Relaxed structures from a DFT study of AlMe3 adsorbed on GaAs(110), with one OH on each top Ga and one H on each top As

They can include metastable forms and reference structures, such as a clean host or a free molecule. Learned potentials proposed many of the starting structures, and made any amorphous part.

A slab (AlAs30C3Ga30H33O12), relaxed in r2SCAN+rVV10 with the first 42 atoms held:
109
Lattice="11.9803 0 0 0 11.2952 0 0 0 33" pbc="T T F"
H 0.693 4.458 5.005
H 4.683 4.457 5.003
H 8.671 4.458 5
H 0.688 10.106 5.002
H 4.677 10.106 5
H 8.676 10.107 5.001
O 3.862 4.509 5.504
O 7.853 4.507 5.505
O 11.853 4.505 5.507
O 3.858 10.156 5.505
O 7.857 10.155 5.505
O 11.848 10.156 5.504
H 2.028 2.266 5.864
H 6.022 2.264 5.863
H 10.014 2.266 5.864
H 2.027 7.912 5.863
H 6.022 7.912 5.863
H 10.016 7.911 5.863
Ga 0.007 5.607 6.942
Ga 4 5.609 6.94
Ga 7.993 5.608 6.941
Ga 0.006 11.257 6.94
Ga 3.999 11.257 6.94
Ga 7.994 11.256 6.94
As 2.003 1.36 7.065
As 5.997 1.359 7.064
As 9.991 1.36 7.066
As 2.004 7.007 7.065
As 5.997 7.007 7.065
As 9.991 7.006 7.065
Ga 1.995 2.848 9.015
Ga 5.989 2.847 9.014
Ga 9.982 2.848 9.015
As 0 4.254 8.992
As 3.993 4.253 8.988
As 7.986 4.253 8.988
Ga 1.995 8.495 9.015
Ga 5.989 8.495 9.014
Ga 9.983 8.493 9.014
As -0.001 9.901 8.988
As 3.993 9.901 8.988
As 7.987 9.9 8.988
Ga 3.995 0.003 10.995
Ga 11.972 0.007 10.983
As 1.995 1.412 11.003
As 5.993 1.414 10.976
As 9.979 1.416 10.999
Ga 0.003 5.63 11.013
Ga 3.974 5.658 10.988
Ga 8.001 5.673 10.973
As 1.987 7.074 10.994
As 5.984 7.062 10.999
As 9.998 7.068 10.997
Ga 7.989 11.287 10.998
Ga 5.99 2.936 12.874
Ga 1.995 2.804 13.016
Ga 9.978 2.821 13
As 0.002 4.227 13.026
As 3.961 4.267 12.989
As 8.012 4.272 12.956
Ga 1.988 8.524 12.962
Ga 5.986 8.462 13.005
Ga 9.992 8.462 13.005
As 4.008 9.903 13.011
As 7.986 9.872 13
As 11.964 9.904 12.976
As 6.027 1.507 14.804
As 1.994 7.054 14.895
Ga 4.098 0.056 14.988
As 1.997 1.293 14.994
As 9.98 1.326 14.966
Ga 8.003 5.558 15.027
As 5.988 6.95 14.955
As 9.999 6.969 14.962
Ga 7.927 11.29 14.986
Ga 0.046 5.596 15.075
Ga 3.944 5.609 15.053
Ga 11.962 11.174 15.062
H 6.057 2.381 16.025
H 1.994 7.948 16.105
H 10.006 7.898 16.146
H 2.015 2.223 16.175
H 9.963 2.25 16.154
H 6.01 7.842 16.166
O 7.933 4.29 16.326
O 11.775 9.895 16.32
O 7.391 10.137 16.318
H 5.558 10.161 16.431
O 0.142 4.483 16.493
O 3.533 4.542 16.462
O 4.581 10.311 16.479
H 1.039 4.477 16.853
H 4.274 4.203 16.975
H 0.301 10.066 17.126
H 8.284 4.58 17.173
H 7.738 10.318 17.197
H 4.091 2.044 17.633
H 1.67 11.236 17.868
H 1.972 9.482 18.035
H 5.699 1.674 18.269
Al 4.191 10.807 18.286
C 4.631 1.453 18.384
C 2.238 10.475 18.418
H 5.216 8.531 19.001
H 6.443 9.785 19.143
C 5.376 9.579 19.283
H 4.335 1.862 19.358
H 1.887 10.52 19.454
H 5.201 9.634 20.363

A slab (AlAs30C3Ga30H33O12), relaxed in r2SCAN+rVV10 with the first 42 atoms held:
109
Lattice="11.9803 0 0 0 11.2952 0 0 0 33" pbc="T T F"
H 0.693 4.458 5.005
H 4.683 4.457 5.003
H 8.671 4.458 5
H 0.688 10.106 5.002
H 4.677 10.106 5
H 8.676 10.107 5.001
O 3.862 4.509 5.504
O 7.853 4.507 5.505
O 11.853 4.505 5.507
O 3.858 10.156 5.505
O 7.857 10.155 5.505
O 11.848 10.156 5.504
H 2.028 2.266 5.864
H 6.022 2.264 5.863
H 10.014 2.266 5.864
H 2.027 7.912 5.863
H 6.022 7.912 5.863
H 10.016 7.911 5.863
Ga 0.007 5.607 6.942
Ga 4 5.609 6.94
Ga 7.993 5.608 6.941
Ga 0.006 11.257 6.94
Ga 3.999 11.257 6.94
Ga 7.994 11.256 6.94
As 2.003 1.36 7.065
As 5.997 1.359 7.064
As 9.991 1.36 7.066
As 2.004 7.007 7.065
As 5.997 7.007 7.065
As 9.991 7.006 7.065
Ga 1.995 2.848 9.015
Ga 5.989 2.847 9.014
Ga 9.982 2.848 9.015
As 0 4.254 8.992
As 3.993 4.253 8.988
As 7.986 4.253 8.988
Ga 1.995 8.495 9.015
Ga 5.989 8.495 9.014
Ga 9.983 8.493 9.014
As -0.001 9.901 8.988
As 3.993 9.901 8.988
As 7.987 9.9 8.988
Ga 3.987 0.005 10.984
Ga 7.989 0.003 10.994
As 1.994 1.416 10.999
As 5.989 1.412 11.003
As 9.986 1.414 10.977
Ga 3.996 5.629 11.01
Ga 0.015 5.674 10.976
Ga 7.968 5.659 10.986
As 2.012 7.069 10.998
As 5.98 7.074 10.994
As 9.978 7.062 10.999
Ga 0.003 11.29 10.996
Ga 9.983 2.934 12.879
Ga 1.991 2.823 12.999
Ga 5.991 2.804 13.016
As 3.997 4.227 13.024
As 0.025 4.272 12.958
As 7.956 4.267 12.986
Ga 2.005 8.466 13.005
Ga 5.982 8.517 12.967
Ga 9.981 8.465 13.003
As 0 9.876 12.998
As 3.981 9.903 12.98
As 8.001 9.901 13.007
As 10.018 1.508 14.812
As 5.994 7.043 14.902
Ga 8.093 0.05 14.985
As 1.994 1.328 14.965
As 5.996 1.294 14.995
Ga 0.018 5.56 15.029
As 2.013 6.973 14.96
As 9.986 6.955 14.952
Ga 11.921 11.293 14.986
Ga 4.037 5.597 15.072
Ga 7.952 5.602 15.051
Ga 3.977 11.178 15.063
H 10.046 2.38 16.034
H 2.02 7.899 16.146
H 5.993 7.938 16.112
H 6.027 2.223 16.178
H 1.979 2.251 16.154
H 10.005 7.841 16.167
O 11.915 4.302 16.335
O 3.79 9.903 16.325
O 11.395 10.133 16.315
H 9.555 10.133 16.4
O 4.101 4.479 16.49
O 7.591 4.507 16.452
O 8.577 10.276 16.454
H 4.987 4.467 16.875
H 8.351 4.255 16.988
H 4.291 10.081 17.133
H 0.342 4.574 17.163
H 11.712 10.339 17.2
H 8.229 1.972 17.754
H 5.707 11.253 17.849
H 5.927 9.49 18.044
H 9.838 1.477 18.29
Al 8.207 10.709 18.281
C 6.239 10.475 18.411
C 8.765 1.315 18.452
H 9.037 8.344 18.954
H 10.391 9.463 19.016
C 9.317 9.37 19.22
H 5.893 10.552 19.446
H 8.545 1.698 19.455
H 9.212 9.444 20.307

A slab (AlAs30C3Ga30H33O12), relaxed in r2SCAN+rVV10 with the first 42 atoms held:
109
Lattice="11.9803 0 0 0 11.2952 0 0 0 33" pbc="T T F"
H 0.693 4.458 5.005
H 4.683 4.457 5.003
H 8.671 4.458 5
H 0.688 10.106 5.002
H 4.677 10.106 5
H 8.676 10.107 5.001
O 3.862 4.509 5.504
O 7.853 4.507 5.505
O 11.853 4.505 5.507
O 3.858 10.156 5.505
O 7.857 10.155 5.505
O 11.848 10.156 5.504
H 2.028 2.266 5.864
H 6.022 2.264 5.863
H 10.014 2.266 5.864
H 2.027 7.912 5.863
H 6.022 7.912 5.863
H 10.016 7.911 5.863
Ga 0.007 5.607 6.942
Ga 4 5.609 6.94
Ga 7.993 5.608 6.941
Ga 0.006 11.257 6.94
Ga 3.999 11.257 6.94
Ga 7.994 11.256 6.94
As 2.003 1.36 7.065
As 5.997 1.359 7.064
As 9.991 1.36 7.066
As 2.004 7.007 7.065
As 5.997 7.007 7.065
As 9.991 7.006 7.065
Ga 1.995 2.848 9.015
Ga 5.989 2.847 9.014
Ga 9.982 2.848 9.015
As 0 4.254 8.992
As 3.993 4.253 8.988
As 7.986 4.253 8.988
Ga 1.995 8.495 9.015
Ga 5.989 8.495 9.014
Ga 9.983 8.493 9.014
As -0.001 9.901 8.988
As 3.993 9.901 8.988
As 7.987 9.9 8.988
Ga 3.997 0.005 10.99
Ga 11.976 0.007 10.983
As 1.998 1.413 11.003
As 5.992 1.419 10.984
As 9.982 1.416 10.996
Ga 0.003 5.629 11.014
Ga 3.975 5.658 10.99
Ga 8 5.668 10.974
As 1.986 7.071 10.993
As 5.987 7.059 10.992
As 9.996 7.068 10.999
Ga 7.989 11.293 10.997
Ga 5.983 2.927 12.901
Ga 2.002 2.799 13.019
Ga 9.981 2.821 12.995
As 0.006 4.224 13.027
As 3.959 4.268 12.997
As 8.011 4.261 12.954
Ga 1.988 8.515 12.963
Ga 5.996 8.463 12.99
Ga 9.991 8.478 12.998
As 4.01 9.892 12.991
As 7.986 9.887 13.003
As 11.971 9.908 12.978
As 6.007 1.5 14.843
As 6.016 6.952 14.924
As 10.004 6.987 14.947
As 2.006 7.05 14.903
Ga 4.105 0 14.993
Ga 7.931 0.01 14.995
As 2.02 1.278 14.996
As 9.985 1.337 14.964
Ga 8.022 5.557 15.016
Ga 0.042 5.61 15.063
Ga 3.98 5.61 15.05
Ga 11.965 11.187 15.059
H 9.972 2.268 16.146
H 5.992 2.381 16.061
H 6.049 7.848 16.126
H 10.006 7.908 16.137
H 1.97 7.963 16.1
H 2.063 2.202 16.183
O 8.012 4.296 16.32
O 11.808 9.927 16.339
H 5.655 10.121 16.332
O 7.429 10.144 16.335
O 3.768 4.429 16.413
O 4.662 10.152 16.381
O 0.069 4.5 16.492
H 0.951 4.46 16.878
H 8.407 4.592 17.145
H 0.31 10.145 17.147
H 7.603 10.459 17.23
H 4.074 4.793 17.252
H 3.819 7.226 17.592
H 2.067 11.162 17.738
Al 4.237 9.739 18.192
H 5.43 7.382 18.305
H 1.677 9.502 18.256
C 4.402 7.758 18.354
C 2.358 10.348 18.413
H 5.81 0.458 18.749
H 6.608 10.23 19.166
C 5.641 10.751 19.163
H 4.003 7.437 19.324
H 2.171 10.711 19.428
H 5.39 10.9 20.218

A slab (AlAs30C3Ga30H33O12), relaxed in r2SCAN+rVV10 with the first 42 atoms held:
109
Lattice="11.9803 0 0 0 11.2952 0 0 0 33" pbc="T T F"
H 0.693 4.458 5.005
H 4.683 4.457 5.003
H 8.671 4.458 5
H 0.688 10.106 5.002
H 4.677 10.106 5
H 8.676 10.107 5.001
O 3.862 4.509 5.504
O 7.853 4.507 5.505
O 11.853 4.505 5.507
O 3.858 10.156 5.505
O 7.857 10.155 5.505
O 11.848 10.156 5.504
H 2.028 2.266 5.864
H 6.022 2.264 5.863
H 10.014 2.266 5.864
H 2.027 7.912 5.863
H 6.022 7.912 5.863
H 10.016 7.911 5.863
Ga 0.007 5.607 6.942
Ga 4 5.609 6.94
Ga 7.993 5.608 6.941
Ga 0.006 11.257 6.94
Ga 3.999 11.257 6.94
Ga 7.994 11.256 6.94
As 2.003 1.36 7.065
As 5.997 1.359 7.064
As 9.991 1.36 7.066
As 2.004 7.007 7.065
As 5.997 7.007 7.065
As 9.991 7.006 7.065
Ga 1.995 2.848 9.015
Ga 5.989 2.847 9.014
Ga 9.982 2.848 9.015
As 0 4.254 8.992
As 3.993 4.253 8.988
As 7.986 4.253 8.988
Ga 1.995 8.495 9.015
Ga 5.989 8.495 9.014
Ga 9.983 8.493 9.014
As -0.001 9.901 8.988
As 3.993 9.901 8.988
As 7.987 9.9 8.988
Ga 7.981 0.002 10.991
Ga 11.979 0.005 10.986
As 1.998 1.41 10.993
As 5.988 1.419 10.985
As 9.981 1.413 11.001
Ga 11.978 5.632 11.012
Ga 3.979 5.665 10.98
Ga 8.002 5.662 10.982
As 1.985 7.069 10.993
As 5.991 7.062 10.999
As 9.993 7.072 10.994
Ga 3.995 11.29 10.998
Ga 5.995 2.93 12.899
Ga 2 2.814 12.989
Ga 9.975 2.805 13.011
As 11.976 4.22 13.019
As 3.967 4.263 12.968
As 8.018 4.271 12.978
Ga 1.984 8.483 12.986
Ga 5.99 8.459 13.009
Ga 9.982 8.509 12.97
As 0.002 9.904 12.985
As 3.998 9.884 13.008
As 7.97 9.896 12.996
As 6.014 1.506 14.845
As 1.998 6.994 14.926
As 9.995 7.037 14.91
Ga 4.083 0.046 14.978
As 2.016 1.332 14.965
As 9.988 1.294 14.982
Ga 3.981 5.564 15.034
Ga 8.039 5.588 15.05
Ga 11.972 5.609 15.046
As 6.001 6.939 14.953
Ga 7.913 11.281 15.008
Ga 0.03 11.188 15.063
H 2.06 2.268 16.139
H 5.985 2.384 16.065
H 1.981 7.912 16.114
H 10.021 7.941 16.112
H 9.986 2.221 16.167
H 6.01 7.827 16.166
O 3.86 4.314 16.345
O 7.383 10.1 16.313
O 8.103 4.43 16.439
O 0.052 9.916 16.35
H 5.533 10.117 16.388
O 4.55 10.224 16.413
O 11.74 4.488 16.455
H 8.955 4.476 16.888
H 0.491 4.502 17.081
H 4.14 4.633 17.209
H 0.452 10.201 17.178
H 7.556 10.37 17.223
H 1.818 0.361 17.908
H 3.684 7.575 17.959
H 3.235 1.363 18.175
H 2.097 8.308 18.202
Al 3.99 10.152 18.235
C 2.769 0.409 18.453
C 3.151 8.37 18.497
H 6.422 9.511 18.941
H 6.264 11.276 18.852
C 5.746 10.352 19.14
H 2.498 0.502 19.511
H 3.184 8.093 19.558
H 5.643 10.397 20.23

A slab (AlAs30C3Ga30H33O12), relaxed in r2SCAN+rVV10 with the first 42 atoms held:
109
Lattice="11.9803 0 0 0 11.2952 0 0 0 33" pbc="T T F"
H 0.693 4.458 5.005
H 4.683 4.457 5.003
H 8.671 4.458 5
H 0.688 10.106 5.002
H 4.677 10.106 5
H 8.676 10.107 5.001
O 3.862 4.509 5.504
O 7.853 4.507 5.505
O 11.853 4.505 5.507
O 3.858 10.156 5.505
O 7.857 10.155 5.505
O 11.848 10.156 5.504
H 2.028 2.266 5.864
H 6.022 2.264 5.863
H 10.014 2.266 5.864
H 2.027 7.912 5.863
H 6.022 7.912 5.863
H 10.016 7.911 5.863
Ga 0.007 5.607 6.942
Ga 4 5.609 6.94
Ga 7.993 5.608 6.941
Ga 0.006 11.257 6.94
Ga 3.999 11.257 6.94
Ga 7.994 11.256 6.94
As 2.003 1.36 7.065
As 5.997 1.359 7.064
As 9.991 1.36 7.066
As 2.004 7.007 7.065
As 5.997 7.007 7.065
As 9.991 7.006 7.065
Ga 1.995 2.848 9.015
Ga 5.989 2.847 9.014
Ga 9.982 2.848 9.015
As 0 4.254 8.992
As 3.993 4.253 8.988
As 7.986 4.253 8.988
Ga 1.995 8.495 9.015
Ga 5.989 8.495 9.014
Ga 9.983 8.493 9.014
As -0.001 9.901 8.988
As 3.993 9.901 8.988
As 7.987 9.9 8.988
Ga 3.994 0.001 10.995
As 1.99 1.407 10.979
As 5.996 1.403 10.998
As 9.98 1.4 10.99
Ga 7.996 5.64 11.002
Ga 4.012 5.683 10.968
Ga 11.949 5.678 10.972
As 1.992 7.065 10.989
As 6.008 7.082 10.996
As 9.967 7.09 11.01
Ga 7.99 11.272 11.015
Ga 11.972 11.279 11.005
Ga 1.986 2.977 12.839
Ga 9.992 2.851 12.947
Ga 5.991 2.84 12.97
As 7.989 4.243 13.011
As 4.021 4.283 12.954
As 11.947 4.3 12.964
Ga 1.995 8.46 12.994
Ga 6.002 8.487 13.001
As 11.959 9.845 13.008
As 3.986 9.879 13.001
As 8.01 9.879 13.038
Ga 9.964 8.366 13.116
As 2.024 1.537 14.771
Ga 0.091 0.102 14.876
As 5.98 1.333 14.942
As 9.987 1.358 14.921
As 1.96 6.941 14.915
As 6.026 6.954 14.909
Ga 3.909 0.018 14.967
Ga 3.995 5.6 15.021
Ga 8.127 5.628 15.049
Ga 11.83 5.637 15.032
Ga 7.985 11.223 15.087
As 9.979 7.162 15.216
H 2 2.36 16.028
H 5.975 2.245 16.14
H 10.071 2.276 16.113
H 2.024 7.859 16.109
H 5.975 7.861 16.116
O 7.892 4.441 16.42
O 11.841 4.444 16.416
O 3.345 10.288 16.417
O 3.919 4.484 16.456
O 0.608 10.535 16.529
H 8.785 9.402 16.611
H 1.583 10.357 16.598
H 0.722 4.394 16.843
C 8.092 10.227 16.809
H 4.777 4.421 16.889
H 8.626 4.484 17.042
H 10.898 8.272 17.111
H 7.135 9.827 17.141
H 0.002 9.862 17.064
H 3.819 10.46 17.235
H 8.467 10.958 17.535
O 11.062 9.007 17.734
H 8.342 7.242 18.382
Al 9.687 9.383 18.759
H 10.425 0.519 19.114
C 8.534 7.893 19.241
H 7.565 8.221 19.627
C 9.947 11.048 19.731
H 8.99 7.269 20.016
H 9.013 0.173 20.113
H 10.598 10.893 20.597
